Relaxed point defects in ZnO (P63mc)

Each is one defect in a periodic cell, named by the atoms that it adds and removes. Nearby atoms may have rearranged, and its site needn't be the most stable one. Unless it was free, the lattice is the bulk crystal's, which may come from another functional.

One Zn vacancy (O36Zn35, charge -2), relaxed in r2SCAN:
71
Lattice="9.7058 0 0 4.8529 8.4055 0 0 0 10.4222" pbc="T T T"
Zn 4.861 4.673 0.022
O 3.25 1.873 1.985
O 6.452 1.872 1.989
O 4.852 4.666 2.005
O 8.074 4.677 1.988
O 11.338 4.679 1.985
O 6.472 7.449 1.988
O 9.705 7.47 1.979
O 12.937 7.45 1.99
O 9.703 1.863 2.214
Zn 1.601 0.937 2.539
Zn 8.099 0.938 2.544
Zn 9.707 3.715 2.535
Zn 4.848 0.928 2.599
Zn 3.224 3.727 2.608
Zn 6.478 3.727 2.609
Zn 4.851 6.542 2.609
Zn 8.089 6.535 2.599
Zn 11.318 6.535 2.6
O 1.654 0.915 4.565
O 4.855 0.927 4.583
O 8.058 0.916 4.571
O 3.245 3.74 4.589
O 6.469 3.74 4.59
O 9.71 3.775 4.563
O 4.857 6.532 4.59
O 8.099 6.543 4.583
O 11.319 6.542 4.583
Zn 9.712 1.871 5.092
Zn 3.235 1.864 5.213
Zn 6.476 1.864 5.213
Zn 4.858 4.672 5.235
Zn 8.101 4.672 5.212
Zn 11.321 4.671 5.212
Zn 6.479 7.479 5.213
Zn 9.71 7.474 5.242
Zn 12.942 7.478 5.214
O 9.703 1.867 7.078
O 3.241 1.871 7.176
O 6.461 1.872 7.176
O 4.851 4.667 7.206
O 8.078 4.671 7.175
O 11.331 4.673 7.175
O 6.466 7.459 7.176
O 9.704 7.47 7.214
O 12.942 7.46 7.177
Zn 1.567 0.956 7.845
Zn 8.128 0.955 7.845
Zn 3.22 3.726 7.833
Zn 6.48 3.727 7.835
Zn 9.703 3.681 7.846
Zn 4.851 6.545 7.837
Zn 4.85 0.943 7.855
Zn 8.074 6.528 7.857
Zn 11.332 6.53 7.855
O 1.74 0.871 9.727
O 7.985 0.875 9.732
O 9.715 3.876 9.728
O 4.859 0.952 9.819
O 3.26 3.749 9.802
O 6.46 3.745 9.804
O 4.857 6.522 9.806
O 8.078 6.53 9.82
O 11.344 6.535 9.819
Zn 3.188 1.869 10.413
Zn 6.531 1.864 10.418
Zn 8.126 4.625 10.417
Zn 11.304 4.63 10.412
Zn 6.454 7.526 10.417
Zn 9.71 7.473 10.4
Zn 12.971 7.527 10.419

One interstitial Zn atom (O36Zn37, charge +2), relaxed in r2SCAN:
73
Lattice="9.7058 0 0 4.8529 8.4055 0 0 0 10.4222" pbc="T T T"
Zn 8.076 4.662 0.007
Zn 11.349 4.663 0.008
Zn 9.713 7.496 0.008
Zn 9.702 0.003 1.025
O 9.708 1.789 1.936
O 6.401 7.513 1.932
O 13.009 7.507 1.937
O 3.251 1.874 1.967
O 6.46 1.872 1.968
O 4.854 4.655 1.965
O 8.082 4.665 1.972
O 11.327 4.665 1.972
O 9.705 7.473 1.972
Zn 4.853 0.938 2.621
Zn 3.241 3.73 2.619
Zn 6.46 3.728 2.621
Zn 9.703 3.733 2.59
Zn 8.085 6.535 2.587
Zn 11.322 6.535 2.591
Zn 1.74 1.001 2.761
Zn 7.966 0.995 2.766
Zn 4.85 6.398 2.763
O 9.711 3.715 4.549
O 8.073 6.552 4.546
O 11.354 6.555 4.55
O 4.861 0.953 4.582
O 3.255 3.73 4.581
O 6.461 3.727 4.583
O 1.63 0.94 4.671
O 8.094 0.938 4.674
O 4.861 6.534 4.672
Zn 8.089 4.671 5.153
Zn 11.336 4.672 5.151
Zn 9.713 7.479 5.152
Zn 3.27 1.887 5.268
Zn 6.454 1.883 5.274
Zn 9.717 1.887 5.274
Zn 4.859 4.641 5.272
Zn 6.491 7.47 5.273
Zn 12.94 7.468 5.28
O 8.071 4.657 7.124
O 11.342 4.656 7.121
O 9.705 7.487 7.122
O 3.236 1.862 7.236
O 6.479 1.858 7.242
O 4.855 4.668 7.24
O 9.709 1.87 7.252
O 6.477 7.466 7.251
O 12.939 7.465 7.258
Zn 9.706 3.783 7.719
Zn 8.132 6.508 7.724
Zn 11.28 6.508 7.718
Zn 1.626 0.933 7.824
Zn 4.854 0.916 7.823
Zn 8.09 0.931 7.834
Zn 3.224 3.736 7.821
Zn 6.483 3.734 7.823
Zn 4.857 6.526 7.826
O 9.711 3.87 9.707
O 8.203 6.475 9.711
O 11.218 6.476 9.706
O 4.863 0.936 9.801
O 3.241 3.74 9.799
O 6.477 3.736 9.802
O 1.568 0.904 9.864
O 8.167 0.898 9.88
O 4.86 6.612 9.869
Zn 9.727 2.096 10.232
Zn 6.667 7.371 10.23
Zn 12.759 7.358 10.227
Zn 3.25 1.875 10.419
Zn 6.48 1.87 10.42
Zn 4.86 4.67 10.418

Zn in place of one O atom (O35Zn37, charge +3, atomic moments summing to 0.7 μB), relaxed in r2SCAN:
72
Lattice="9.7058 0 0 4.8529 8.4055 0 0 0 10.4222" pbc="T T T"
Zn 3.22 1.831 0.018
Zn 6.494 1.83 0.017
Zn 8.072 4.664 0.003
Zn 11.349 4.663 0
Zn 9.71 7.481 0.007
Zn 9.704 0.517 1.136
O 6.35 7.566 1.927
O 13.056 7.563 1.928
O 3.222 1.863 1.995
O 6.488 1.863 1.995
O 4.852 4.646 1.967
O 8.069 4.693 1.98
O 11.337 4.688 1.977
O 9.705 7.484 1.981
Zn 4.854 0.945 2.623
Zn 3.246 3.732 2.624
Zn 6.455 3.731 2.625
Zn 8.06 6.586 2.568
Zn 11.347 6.581 2.565
Zn 9.702 4.025 2.718
Zn 4.85 6.429 2.696
Zn 1.838 0.894 2.852
Zn 7.865 0.891 2.855
O 8.073 6.565 4.527
O 11.345 6.565 4.525
O 4.858 0.946 4.585
O 3.242 3.719 4.58
O 6.465 3.72 4.582
O 9.706 3.731 4.613
O 4.854 6.514 4.627
O 1.608 0.94 4.728
O 8.102 0.94 4.73
Zn 8.044 4.702 5.185
Zn 11.372 4.702 5.183
Zn 9.711 7.477 5.188
Zn 3.283 1.894 5.287
Zn 6.431 1.896 5.292
Zn 9.71 1.901 5.334
Zn 4.853 4.633 5.257
Zn 6.468 7.427 5.269
Zn 12.95 7.427 5.273
O 8.032 4.686 7.141
O 11.373 4.684 7.139
O 3.235 1.849 7.248
O 4.85 4.62 7.216
O 6.458 7.43 7.236
O 12.954 7.427 7.239
O 9.704 7.471 7.157
O 6.466 1.848 7.253
O 9.704 1.888 7.381
Zn 9.702 3.913 7.666
Zn 1.68 0.86 7.786
Zn 8.024 0.859 7.788
Zn 3.228 3.723 7.842
Zn 6.469 3.723 7.843
Zn 4.855 6.463 7.825
Zn 8.116 6.527 7.79
Zn 11.292 6.526 7.789
Zn 4.848 0.904 7.855
Zn 9.708 2.061 9.582
O 9.708 3.908 9.691
O 4.856 0.934 9.828
O 3.215 3.687 9.815
O 6.502 3.685 9.815
O 4.858 6.473 9.816
O 8.145 6.511 9.767
O 11.273 6.51 9.767
O 1.518 0.875 9.91
O 8.195 0.872 9.915
Zn 6.533 7.318 10.307
Zn 12.886 7.313 10.306
Zn 4.86 4.58 10.417
